Relaxed surfaces of Ta3CuGe2C (Fd-3m)

Miller indices refer to the conventional cell with roughly a = 11.6 Å. A slab's termination, or an adsorbate's site, needn't be the most stable one. Unless it was free, the lattice is the bulk crystal's, which may come from another functional.

A (100) slab (8 C, 8 Cu, 16 Ge and 24 Ta atoms), relaxed in r2SCAN with the first 23 atoms held:
56
Lattice="8.2225 0 0 0 8.2225 0 0 0 25.86" pbc="T T F"
Ta 2.056 4.111 11.025
Ge 4.659 4.111 11.424
Ge 7.675 4.111 11.424
C 2.056 2.056 11.811
Cu 6.167 2.056 11.811
C 2.056 6.167 11.811
Cu 6.167 6.167 11.811
Ge 4.659 0 12.198
Ge 7.675 0 12.198
Ta 2.056 0 12.596
Ta 0.473 2.528 13.264
Ta 3.639 2.528 13.264
Ta 0.473 5.694 13.264
Ta 3.639 5.694 13.264
Ta 6.167 4.111 13.933
Ge 6.167 1.508 14.331
Ge 6.167 6.714 14.331
Cu 0 0 14.718
Cu 4.111 0 14.718
C 0 4.111 14.718
C 4.111 4.111 14.718
Ge 2.056 1.508 15.105
Ge 2.056 6.714 15.105
Ta 4.701 1.3 7.479
Ta 7.632 1.3 7.479
Ta 4.701 6.923 7.479
Ta 7.632 6.923 7.479
Ge 2.056 2.692 8.262
Ge 2.056 5.531 8.262
Ta 2.056 0 8.361
C 4.139 0 8.997
C 8.194 0 8.997
Cu 0.042 4.111 8.996
Cu 4.069 4.111 8.996
Ge 6.167 2.637 9.181
Ge 6.167 5.585 9.181
Ta 6.167 0 9.869
Ta 0.503 1.62 10.355
Ta 3.608 1.62 10.355
Ta 0.503 6.602 10.355
Ta 3.608 6.602 10.355
Ta 2.056 4.111 15.413
Ta 4.556 2.56 16.193
Ta 7.778 2.56 16.193
Ta 4.556 5.662 16.193
Ta 7.778 5.662 16.193
Ta 6.167 0 16.756
Ge 0.583 0 17.381
Ge 3.528 0 17.381
Cu 2.056 2.075 17.413
Cu 2.056 6.148 17.413
C 6.167 2.07 17.503
C 6.167 6.152 17.503
Ta 6.167 4.111 18.051
Ge 0.733 4.111 18.159
Ge 3.379 4.111 18.159
